Relaxed structures: Fd-3m YPt2(100) on Fm-3m ZrC(100)

2 cells of YPt2(100) on 5 of ZrC(100), with [010] along [01-3]; the film is strained by −2.5% and −2.5% in the plane and +2.9% along its normal. The learned potential PET-MAD placed the film on the substrate, for up to three pairs of terminations. DFT then relaxed up to 6 Å on each side of the interface, with the rest of the substrate held and the rest of the film rigid, and the same atoms of each slab alone.

The interface (25 C, 28 Pt, 14 Y and 25 Zr atoms), relaxed in r2SCAN+rVV10:
92
Lattice="3.3272 6.6543 0 -6.6543 3.3272 0 0 0 38.4" pbc="T T F"
C -1.665 1.66 7.171
Zr -3.33 3.326 7.247
Zr -0.003 3.326 7.247
C -4.992 4.987 7.171
C -1.665 4.987 7.171
C 1.662 4.987 7.171
Zr -3.33 6.654 7.247
Zr -0.003 6.654 7.247
Zr 3.324 6.654 7.247
C -1.665 8.315 7.171
Zr -1.665 1.665 9.54
C -3.33 3.325 9.502
C -0.003 3.325 9.502
Zr -4.992 4.992 9.54
Zr -1.665 4.992 9.54
Zr 1.662 4.992 9.54
C -3.33 6.652 9.502
C -0.003 6.652 9.502
C 3.324 6.652 9.502
Zr -1.665 8.319 9.54
Zr 0 0 11.86
C -1.664 1.664 11.86
Zr -3.327 3.327 11.86
Zr 0 3.327 11.86
C -4.991 4.991 11.86
C -1.664 4.991 11.86
C 1.664 4.991 11.86
Zr -3.327 6.654 11.86
Zr 0 6.654 11.86
C -1.664 8.318 11.86
Zr -1.667 1.673 14.215
C -3.322 3.335 14.226
C -0.011 3.329 14.231
Zr -4.993 4.99 14.175
Zr -1.656 4.986 14.179
Zr 1.665 4.992 14.206
C -3.326 6.649 14.21
C 0.002 6.643 14.248
C 3.326 6.651 14.23
Zr -1.659 8.312 14.204
Zr -3.315 6.624 16.444
C -1.655 1.665 16.525
Zr -6.642 3.331 16.48
Zr 0.012 3.319 16.51
Zr -3.364 3.364 16.479
C -4.987 4.975 16.509
C 1.673 4.993 16.53
Zr 0.015 6.65 16.509
C -1.66 8.31 16.49
C -1.687 5.022 16.653
Pt 2.267 4.692 18.536
Pt -2.08 1.955 18.568
Pt -1.494 8.245 18.577
Y -1.783 5.179 19.146
Pt 0.189 3.124 19.238
Y 0.071 0.344 19.821
Pt -3.664 3.133 20.596
Pt -4.279 5.754 20.592
Pt 0.188 7.191 20.569
Pt 1.336 4.792 20.987
Y -2.439 7.657 21.539
Y -0.958 2.892 21.718
Pt -5.421 4.072 22.543
Pt 2.017 6.726 22.636
Pt -2.923 4.832 22.691
Pt -0.411 5.751 22.729
Y -3.393 1.991 23.615
Y 1.679 3.646 23.615
Pt -0.417 1.597 24.613
Pt -1.249 4.093 24.613
Pt -2.081 6.588 24.613
Pt -2.913 9.083 24.613
Y -4.16 4.508 25.595
Y 0.83 6.172 25.595
Pt -2.079 2.427 26.565
Pt 0.421 3.267 26.559
Pt -3.743 7.417 26.565
Pt -1.242 8.258 26.559
Y -0.001 0.349 27.479
Y -1.665 5.34 27.479
Pt -3.741 3.272 28.532
Pt 1.25 4.936 28.532
Pt -4.586 5.754 28.538
Pt 0.405 7.418 28.538
Y -0.835 2.847 29.344
Y -2.498 7.838 29.344
Pt -5.464 4.058 30.461
Pt -2.863 4.959 30.46
Pt -0.474 5.722 30.461
Pt 2.128 6.622 30.46
Y -3.33 2.006 31.259
Y 1.661 3.669 31.259

The strained slab of Fd-3m YPt2(100) alone (28 Pt and 14 Y atoms), relaxed in r2SCAN+rVV10:
42
Lattice="3.3272 6.6543 0 -6.6543 3.3272 0 0 0 25.6" pbc="T T F"
Pt -2.06 2.414 6.625
Pt 0.372 3.252 6.619
Pt -3.731 7.428 6.626
Pt -1.283 8.22 6.619
Y 0.039 0.355 7.175
Y -1.721 5.313 7.176
Pt -3.754 3.241 8.488
Pt 1.233 4.907 8.494
Pt -4.593 5.75 8.487
Pt 0.397 7.41 8.493
Y -0.883 2.819 9.301
Y -2.548 7.811 9.302
Pt -5.595 4.021 10.259
Pt -0.604 5.686 10.264
Pt -3.114 4.851 10.533
Pt 1.876 6.514 10.537
Y -3.393 1.984 11.377
Y 1.597 3.648 11.377
Pt -0.435 1.584 12.338
Pt -1.267 4.079 12.338
Pt -2.099 6.575 12.338
Pt -2.93 9.07 12.338
Y -4.178 4.495 13.319
Y 0.813 6.159 13.319
Pt -2.097 2.413 14.289
Pt 0.403 3.254 14.283
Pt -3.761 7.404 14.289
Pt -1.26 8.245 14.283
Y -0.019 0.335 15.203
Y -1.683 5.326 15.203
Pt -3.758 3.259 16.256
Pt 1.232 4.922 16.256
Pt -4.604 5.741 16.262
Pt 0.387 7.404 16.262
Y -0.853 2.833 17.068
Y -2.516 7.824 17.068
Pt -5.482 4.045 18.185
Pt -2.881 4.945 18.185
Pt -0.491 5.708 18.185
Pt 2.11 6.609 18.185
Y -3.348 1.992 18.984
Y 1.643 3.656 18.984

The interface (25 C, 28 Pt, 14 Y and 25 Zr atoms), relaxed in r2SCAN+rVV10:
92
Lattice="3.3272 6.6543 0 -6.6543 3.3272 0 0 0 38.4" pbc="T T F"
C -1.665 1.66 7.186
C -4.992 4.987 7.186
C -1.665 4.987 7.186
C 1.662 4.987 7.186
C -1.665 8.315 7.186
Zr -3.33 3.326 7.261
Zr -0.003 3.326 7.261
Zr -3.33 6.654 7.261
Zr -0.003 6.654 7.261
Zr 3.324 6.654 7.261
C -3.33 3.325 9.516
C -0.003 3.325 9.516
C -3.33 6.652 9.516
C -0.003 6.652 9.516
C 3.324 6.652 9.516
Zr -1.665 1.665 9.554
Zr -4.992 4.992 9.554
Zr -1.665 4.992 9.554
Zr 1.662 4.992 9.554
Zr -1.665 8.319 9.554
Zr 0 0 11.874
C -1.664 1.664 11.874
Zr -3.327 3.327 11.874
Zr 0 3.327 11.874
C -4.991 4.991 11.874
C -1.664 4.991 11.874
C 1.664 4.991 11.874
Zr -3.327 6.654 11.874
Zr 0 6.654 11.874
C -1.664 8.318 11.874
Zr -1.646 1.656 14.21
C -3.327 3.335 14.246
C -0.005 3.328 14.249
Zr -4.991 4.995 14.236
Zr -1.679 4.992 14.172
Zr 1.68 4.982 14.203
C -0.006 6.644 14.231
Zr -1.685 8.313 14.197
C -3.318 6.656 14.283
C -3.324 9.97 14.269
Zr -3.342 3.315 16.432
Zr -0.003 6.641 16.397
C -1.664 1.659 16.508
Zr -0.029 3.329 16.465
C -5 4.988 16.549
C 1.641 4.998 16.587
Zr -3.314 6.683 16.599
C -1.627 8.316 16.619
Zr -3.314 9.957 16.557
C -1.653 4.983 16.747
Pt -1.576 1.554 18.579
Pt -5.09 5.29 18.61
Y 1.097 5.094 18.987
Y -0.963 8.116 19.084
Y -2.455 4.447 19.229
Pt -3.324 7.26 19.862
Y -6.366 3.657 20.575
Pt -0.89 5.689 20.948
Pt 1.03 7.559 21.332
Pt -4.573 5.622 21.491
Pt -3.634 3.123 21.654
Pt 1.685 4.908 21.842
Y -0.633 3.107 22.265
Y -2.161 7.704 22.499
Pt -2.649 5.006 23.524
Pt -5.127 4.216 23.649
Pt -0.09 5.929 23.627
Pt 2.356 6.8 23.599
Y -3.077 2.135 24.541
Y -4.741 7.126 24.541
Pt -0.166 1.72 25.523
Pt -0.998 4.215 25.523
Pt -1.83 6.71 25.523
Pt -2.661 9.206 25.523
Y -3.902 4.632 26.5
Y 1.089 6.296 26.5
Pt 0.686 3.39 27.43
Pt -0.978 8.38 27.43
Pt -1.805 2.562 27.466
Pt -3.469 7.553 27.466
Y -6.395 3.797 28.544
Y -1.405 5.461 28.544
Pt -4.322 5.866 29.345
Pt 0.669 7.529 29.345
Pt -3.496 3.377 29.362
Pt 1.495 5.04 29.362
Y -0.572 2.972 30.747
Y -2.235 7.963 30.747
Pt -2.605 5.066 31.236
Pt 2.386 6.73 31.236
Pt -5.187 4.207 31.256
Pt -0.196 5.87 31.256

The strained slab of Fd-3m YPt2(100) alone (28 Pt and 14 Y atoms), relaxed in r2SCAN+rVV10:
42
Lattice="3.3272 6.6543 0 -6.6543 3.3272 0 0 0 25.92" pbc="T T F"
Pt -1.133 1.543 6.504
Y 1.363 5.575 6.616
Y -3.376 5.183 7.302
Y -0.414 8.401 7.349
Pt 0.668 3.128 7.661
Pt -3.138 7.781 7.969
Pt -0.913 5.954 8.406
Y 0.125 0.587 8.848
Pt -3.731 3.521 9.548
Pt 1.464 5.243 9.623
Pt -4.479 6.035 9.904
Pt 0.721 7.83 9.963
Y -0.874 3.566 10.102
Y -2.169 7.75 10.586
Pt -5.211 4.148 11.71
Pt -0.182 5.859 11.699
Pt -2.763 5.019 11.779
Pt 2.324 6.596 11.771
Y -3.077 2.119 12.674
Y -4.741 7.11 12.674
Pt -0.166 1.703 13.655
Pt -0.998 4.198 13.655
Pt -1.83 6.694 13.655
Pt -2.662 9.189 13.655
Y -3.902 4.616 14.633
Y 1.089 6.279 14.633
Pt -1.805 2.545 15.599
Pt 0.685 3.373 15.562
Pt -3.469 7.536 15.599
Pt -0.978 8.364 15.562
Y -6.396 3.781 16.676
Y -1.405 5.444 16.676
Pt -3.496 3.36 17.495
Pt 1.495 5.024 17.495
Pt -4.322 5.849 17.477
Pt 0.669 7.513 17.477
Y -0.572 2.955 18.88
Y -2.235 7.946 18.88
Pt -5.187 4.19 19.389
Pt -2.605 5.05 19.369
Pt -0.197 5.854 19.389
Pt 2.386 6.713 19.369

The interface (25 C, 28 Pt, 14 Y and 25 Zr atoms), relaxed in r2SCAN+rVV10:
92
Lattice="3.3272 6.6543 0 -6.6543 3.3272 0 0 0 38.4" pbc="T T F"
C -1.665 1.66 7.002
C -4.992 4.987 7.002
C -1.665 4.987 7.002
C 1.662 4.987 7.002
C -1.665 8.315 7.002
Zr -3.33 3.326 7.077
Zr -0.003 3.326 7.077
Zr -3.33 6.654 7.077
Zr -0.003 6.654 7.077
Zr 3.324 6.654 7.077
C -3.33 3.325 9.332
C -0.003 3.325 9.332
C -3.33 6.652 9.332
C -0.003 6.652 9.332
C 3.324 6.652 9.332
Zr -1.665 1.665 9.37
Zr -4.992 4.992 9.37
Zr -1.665 4.992 9.37
Zr 1.662 4.992 9.37
Zr -1.665 8.319 9.37
Zr 0 0 11.691
C -1.664 1.664 11.691
Zr -3.327 3.327 11.691
Zr 0 3.327 11.691
C -4.991 4.991 11.691
C -1.664 4.991 11.691
C 1.664 4.991 11.691
Zr -3.327 6.654 11.691
Zr 0 6.654 11.691
C -1.664 8.318 11.691
Zr -1.682 1.667 14.001
C -3.336 3.322 14.048
Zr -4.977 4.99 14.019
Zr -1.659 5.008 14.02
Zr 1.654 5.001 14.042
Zr -1.675 8.313 14.013
C -0.009 0.008 14.064
C 0.008 3.34 14.067
C -3.322 6.657 14.096
C -0.019 6.664 14.079
Zr -0.039 0.056 16.269
C -1.666 1.721 16.329
Zr -3.309 3.292 16.275
Zr -0.002 3.322 16.264
C -5.01 4.97 16.337
Zr -3.328 6.657 16.349
C 1.673 4.995 16.389
Zr -0.036 6.707 16.371
C -1.646 4.961 16.457
C -1.707 8.311 16.485
Pt -4.525 4.75 18.314
Pt 1.367 5.533 18.419
Y -1.421 4.468 18.893
Y -2.298 8.711 18.897
Pt -1.448 1.119 20.06
Pt -3.216 6.233 20.125
Pt -0.524 6.876 20.13
Pt 0.993 2.154 20.477
Y -3.645 3.336 21.19
Y 1.421 4.927 21.168
Pt -2.333 8.033 21.948
Pt -0.942 2.986 21.999
Pt -0.035 0.517 22.263
Pt -1.667 5.519 22.26
Y 0.476 7.459 23.093
Y -4.518 5.8 23.168
Pt -4.93 2.839 24.082
Pt -2.435 3.671 24.082
Pt 0.06 4.502 24.082
Pt 2.556 5.334 24.082
Y -0.355 1.591 25.064
Y -2.019 6.582 25.064
Pt -3.267 2.007 26.046
Pt 1.724 3.67 26.046
Pt -4.099 4.502 26.046
Pt 0.892 6.166 26.046
Y -1.202 4.082 26.972
Y -2.866 9.073 26.972
Pt -1.567 1.188 27.983
Pt 0.914 2.018 28.01
Pt -3.231 6.179 27.983
Pt -0.749 7.009 28.01
Y -3.735 3.24 28.857
Y 1.256 4.903 28.857
Pt 0.12 0.327 29.944
Pt -0.738 2.891 29.943
Pt -1.544 5.318 29.944
Pt -2.402 7.882 29.943
Y -4.597 5.728 30.907
Y 0.394 7.392 30.907
Pt -2.938 3.508 31.419
Pt 2.052 5.172 31.419

The strained slab of Fd-3m YPt2(100) alone (28 Pt and 14 Y atoms), relaxed in r2SCAN+rVV10:
42
Lattice="3.3272 6.6543 0 -6.6543 3.3272 0 0 0 25.92" pbc="T T F"
Pt -4.003 4.082 6.644
Pt 0.99 5.755 6.64
Y -1.194 3.991 7.112
Y -2.857 8.971 7.111
Pt -1.713 1.274 8.087
Pt 0.84 2.124 8.071
Pt -3.374 6.254 8.087
Pt -0.823 7.116 8.072
Y -3.693 3.171 9.164
Y 1.299 4.833 9.158
Pt 0.039 0.293 9.907
Pt -1.62 5.285 9.91
Pt -0.782 2.767 10.116
Pt -2.45 7.757 10.115
Y -4.543 5.724 11.082
Y 0.45 7.384 11.081
Pt -4.987 2.896 11.992
Pt -2.491 3.728 11.992
Pt 0.004 4.56 11.992
Pt 2.499 5.391 11.992
Y -0.412 1.648 12.974
Y -2.075 6.639 12.974
Pt -3.323 2.064 13.956
Pt 1.668 3.728 13.956
Pt -4.155 4.56 13.956
Pt 0.836 6.223 13.956
Y -1.258 4.14 14.882
Y -2.922 9.13 14.882
Pt -1.623 1.246 15.892
Pt 0.858 2.075 15.92
Pt -3.287 6.236 15.892
Pt -0.806 7.066 15.92
Y -3.791 3.297 16.767
Y 1.199 4.96 16.767
Pt 0.063 0.385 17.854
Pt -0.795 2.949 17.853
Pt -1.6 5.375 17.854
Pt -2.458 7.939 17.853
Y -4.653 5.785 18.816
Y 0.338 7.449 18.816
Pt -2.995 3.566 19.329
Pt 1.996 5.229 19.329
